Relaxed structures from a DFT study of an ordered alloy with Be on 1 of 8 Ga sites in GaAs (F-43m); neutral Ga7BeAs8 cell of symmetry F-43m, in shear on (111) along [11-2]

They can include metastable forms, forms that only their symmetry keeps from distorting, and reference structures, such as a clean host or a free molecule. Many lattices were held, and may come from another functional.

The crystal with its guest (Ga7BeAs8), relaxed in RPBE with its shear strain held at 28% and its other strains free:
{"group": "Cm", "cell": {"a": 13.212, "b": 8.433, "c": 9.112, "beta": 133.2}, "sites": [["As", "2a", 0.3769, 0, 0.6265], ["As", "2a", 0.377, 0, 0.1282], ["As", "2a", 0.3878, 0.5, 0.6485], ["As", "2a", 0.388, 0.5, 0.128], ["As", "4b", 0.1156, 0.2357, 0.116], ["As", "4b", 0.1321, 0.2491, 0.6325], ["Be", "2a", 0.4965, 0.5, 0.9963], ["Ga", "2a", 0.494, 0.5, 0.4936], ["Ga", "2a", 0.4981, 0, 0.4977], ["Ga", "2a", 0.4998, 0, 0.9993], ["Ga", "4b", 0.2466, 0.2545, 0.0026], ["Ga", "4b", 0.2466, 0.2545, 0.4899]]}

The crystal with its guest (Ga7BeAs8), relaxed in RPBE with its shear strain held at 31.5% and its other strains free:
{"group": "Cm", "cell": {"a": 13.181, "b": 8.459, "c": 9.247, "beta": 134.41}, "sites": [["As", "2a", 0.3779, 0, 0.6265], ["As", "2a", 0.378, 0, 0.1295], ["As", "2a", 0.3889, 0.5, 0.1294], ["As", "2a", 0.3891, 0.5, 0.6487], ["As", "4b", 0.115, 0.2356, 0.1152], ["As", "4b", 0.134, 0.2492, 0.6341], ["Be", "2a", 0.495, 0.5, 0.9947], ["Ga", "2a", 0.4941, 0.5, 0.4938], ["Ga", "2a", 0.4979, 0, 0.4977], ["Ga", "2a", 0.4984, 0, 0.9982], ["Ga", "4b", 0.2457, 0.2543, 0.0026], ["Ga", "4b", 0.2458, 0.2544, 0.4888]]}

The crystal with its guest (Ga7BeAs8), relaxed in RPBE with its shear strain held at 38.5% and its other strains free:
{"group": "Cm", "cell": {"a": 13.046, "b": 8.481, "c": 8.999, "beta": 133.12}, "sites": [["As", "2a", 0.2421, 0, 0.3508], ["As", "2a", 0.2463, 0, 0.8647], ["As", "2a", 0.2527, 0.5, 0.3716], ["As", "2a", 0.2573, 0.5, 0.8658], ["As", "4b", 0.4996, 0.2649, 0.8865], ["As", "4b", 0.4996, 0.249, 0.3601], ["Be", "2a", 0.0001, 0, 0.0094], ["Ga", "2a", 0.0003, 0, 0.5026], ["Ga", "2a", 0.0005, 0.5, 0.0064], ["Ga", "2a", 0.0005, 0.5, 0.5067], ["Ga", "4b", 0.2418, 0.2538, 0.9986], ["Ga", "4b", 0.2591, 0.246, 0.5159]]}

The crystal with its guest (Ga7BeAs8), relaxed in RPBE with its shear strain held at 42% and its other strains free:
{"group": "Cm", "cell": {"a": 12.964, "b": 8.484, "c": 8.793, "beta": 131.83}, "sites": [["As", "2a", 0.243, 0, 0.3494], ["As", "2a", 0.2448, 0, 0.8611], ["As", "2a", 0.2533, 0.5, 0.3709], ["As", "2a", 0.2556, 0.5, 0.8621], ["As", "4b", 0.4991, 0.2491, 0.3557], ["As", "4b", 0.4994, 0.265, 0.8875], ["Be", "2a", 0.0001, 0, 0.0109], ["Ga", "2a", 0.0003, 0, 0.5032], ["Ga", "2a", 0.0009, 0.5, 0.5066], ["Ga", "2a", 0.001, 0.5, 0.0116], ["Ga", "4b", 0.2413, 0.2538, 0.9998], ["Ga", "4b", 0.2607, 0.2457, 0.5192]]}

The crystal with its guest (Ga7BeAs8), relaxed in RPBE with its shear strain held at 35% and its other strains free:
{"group": "Cm", "cell": {"a": 13.126, "b": 8.474, "c": 9.206, "beta": 134.36}, "sites": [["As", "2a", 0.2413, 0, 0.3515], ["As", "2a", 0.2475, 0, 0.8682], ["As", "2a", 0.2522, 0.5, 0.3725], ["As", "2a", 0.2584, 0.5, 0.8682], ["As", "4b", 0.4999, 0.2646, 0.8859], ["As", "4b", 0.4999, 0.2491, 0.3633], ["Be", "2a", 0.0003, 0, 0.0069], ["Ga", "2a", 0.0002, 0, 0.5022], ["Ga", "2a", 0.5, 0, 0.506], ["Ga", "2a", 0.5, 0, 0.0038], ["Ga", "4b", 0.2424, 0.2543, 0.9977], ["Ga", "4b", 0.258, 0.246, 0.5134]]}
